Relaxed structures: Ge0.875Sn0.125/Si0.9375Sn0.0625 on Si0.5Ge0.5(001)

Each layer is strained to the substrate's lattice, and an alloy is one quasirandom cell.

A superlattice of the two layers (Ge43Si46Sn7), relaxed in r2SCAN:
96
Lattice="7.8362 0 0 0 7.8362 0 0 0 34.2062" pbc="T T T"
Ge 3.94 3.92 0.71
Ge 7.818 3.959 0.704
Ge 3.934 7.832 0.742
Ge 7.828 7.791 0.736
Ge 1.952 3.953 2.117
Ge 5.888 3.937 2.195
Ge 1.955 7.8 2.177
Ge 5.89 7.81 2.211
Ge 1.881 1.987 3.51
Ge 5.965 1.959 3.612
Ge 1.982 5.843 3.646
Ge 5.863 5.869 3.697
Ge 0.056 1.983 5.09
Sn 3.874 1.977 5.108
Ge 0.028 5.852 5.093
Ge 3.899 5.841 5.167
Ge 0.105 7.827 6.494
Ge 0.031 3.928 6.593
Ge 3.793 7.76 6.628
Ge 3.905 3.972 6.728
Sn 5.907 0.052 8.048
Ge 5.925 3.899 8.071
Ge 1.907 7.794 8.137
Ge 1.927 3.95 8.153
Ge 1.881 1.953 9.547
Ge 5.978 2.058 9.622
Ge 1.936 5.875 9.675
Sn 5.873 5.813 9.772
Ge 0.032 1.981 11.138
Sn 3.908 1.978 11.144
Ge 0.106 5.864 11.245
Ge 3.792 5.861 11.271
Ge 0.026 0.009 12.62
Ge 0.05 3.915 12.659
Ge 3.893 7.782 12.738
Ge 3.868 3.972 12.778
Ge 5.915 3.953 14.11
Ge 5.916 7.802 14.099
Ge 1.918 3.924 14.21
Ge 1.919 7.834 14.159
Ge 5.964 1.954 15.497
Ge 1.866 1.948 15.591
Ge 1.929 5.892 15.649
Ge 5.906 5.884 15.614
Sn 3.943 1.95 17.082
Ge 7.805 1.951 17.087
Ge 3.929 5.888 17.068
Ge 7.823 5.887 17.116
Si 7.822 0.002 18.516
Si 7.815 3.917 18.487
Si 3.937 4.017 18.545
Si 3.927 7.738 18.576
Si 1.949 3.937 19.814
Si 5.885 3.943 19.885
Si 1.948 7.814 19.873
Si 5.884 7.811 19.898
Si 1.973 1.989 21.157
Si 5.86 1.961 21.212
Si 1.933 5.843 21.212
Si 5.897 5.874 21.272
Si 0.023 1.981 22.499
Si 3.891 1.98 22.561
Si 0.022 5.852 22.603
Si 3.89 5.852 22.569
Si 0.114 0.038 23.825
Si 3.796 0 23.862
Si 0.005 3.873 23.933
Si 3.913 3.914 23.967
Si 1.933 0.029 25.295
Sn 5.892 0.026 25.309
Si 1.938 3.893 25.304
Si 5.899 3.882 25.311
Si 1.843 5.877 26.592
Si 1.956 1.965 26.708
Si 6.004 5.749 26.705
Si 5.875 2.076 26.82
Si 0.024 1.983 28.109
Si 3.892 1.989 28.117
Si 0.034 5.851 28.101
Sn 3.894 5.856 28.105
Si 0.007 0.004 29.439
Si 3.917 0.123 29.539
Si 0.039 3.912 29.49
Si 3.889 3.801 29.595
Si 1.943 0.027 30.844
Si 5.899 0.028 30.825
Si 5.901 3.891 30.843
Si 1.942 3.891 30.907
Si 5.872 5.885 32.148
Si 5.913 1.951 32.216
Si 1.969 5.891 32.187
Si 1.93 1.943 32.251
Si 3.932 1.947 33.54
Si 3.935 5.887 33.528
Si 7.824 5.887 33.491
Si 7.828 1.947 33.601
